Relaxed crystal structures

Cu2ZnSnSe2S2 (Fmm2), relaxed in r2SCAN+rVV10:
{"group": "Fmm2", "cell": {"a": 7.757, "b": 7.848, "c": 11.098}, "sites": [["Cu", "8b", 0.25, 0.25, 0], ["Zn", "4a", 0, 0, 0.2283], ["Sn", "4a", 0, 0, 0.7349], ["Se", "8c", 0, 0.2384, 0.3709], ["S", "8d", 0.2443, 0, 0.1031]]}

Nb3Se3S (P63/m), relaxed in r2SCAN+rVV10:
{"group": "P6_3/m", "cell": {"a": 9.902, "c": 3.413}, "sites": [["Nb", "6h", 0.4926, 0.1143, 0.25], ["Se", "6h", 0.3349, 0.2792, 0.25], ["S", "2c", "1/3", "2/3", 0.25]]}

Sc3Se2S2 (C2/m), relaxed in r2SCAN+rVV10:
{"group": "C2/m", "cell": {"a": 12.28, "b": 3.709, "c": 6.544, "beta": 99.47}, "sites": [["Sc", "2a", 0, 0, 0], ["Sc", "4i", 0.2451, 0, 0.7497], ["Se", "4i", 0.1222, 0, 0.375], ["S", "4i", 0.3727, 0, 0.1126]]}

Sc3Se2S2 (C2/m), relaxed in PBEsol:
{"group": "C2/m", "cell": {"a": 12.171, "b": 3.669, "c": 6.465, "beta": 99.29}, "sites": [["Sc", "2a", 0, 0, 0], ["Sc", "4i", 0.2472, 0, 0.751], ["Se", "4i", 0.12, 0, 0.3781], ["S", "4i", 0.3734, 0, 0.1158]]}

Nb2Se2S (P21/m), relaxed in r2SCAN+rVV10:
{"group": "P2_1/m", "cell": {"a": 6.463, "b": 3.431, "c": 9.122, "beta": 104.7}, "sites": [["Nb", "2e", 0.1197, 0.25, 0.1365], ["Nb", "2e", 0.3243, 0.25, 0.5088], ["Se", "2e", 0.7242, 0.25, 0.0144], ["Se", "2e", 0.9728, 0.25, 0.6572], ["S", "2e", 0.5121, 0.25, 0.3067]]}

Nb2Se2S (P21/m), relaxed in r2SCAN+rVV10:
{"group": "P2_1/m", "cell": {"a": 6.449, "b": 3.366, "c": 9.11, "beta": 102.94}, "sites": [["Nb", "2e", 0.1117, 0.25, 0.1408], ["Nb", "2e", 0.3067, 0.25, 0.4996], ["Se", "2e", 0.726, 0.25, 0.0139], ["S", "2e", 0.9646, 0.25, 0.6553], ["Se", "2e", 0.5277, 0.25, 0.2971]]}
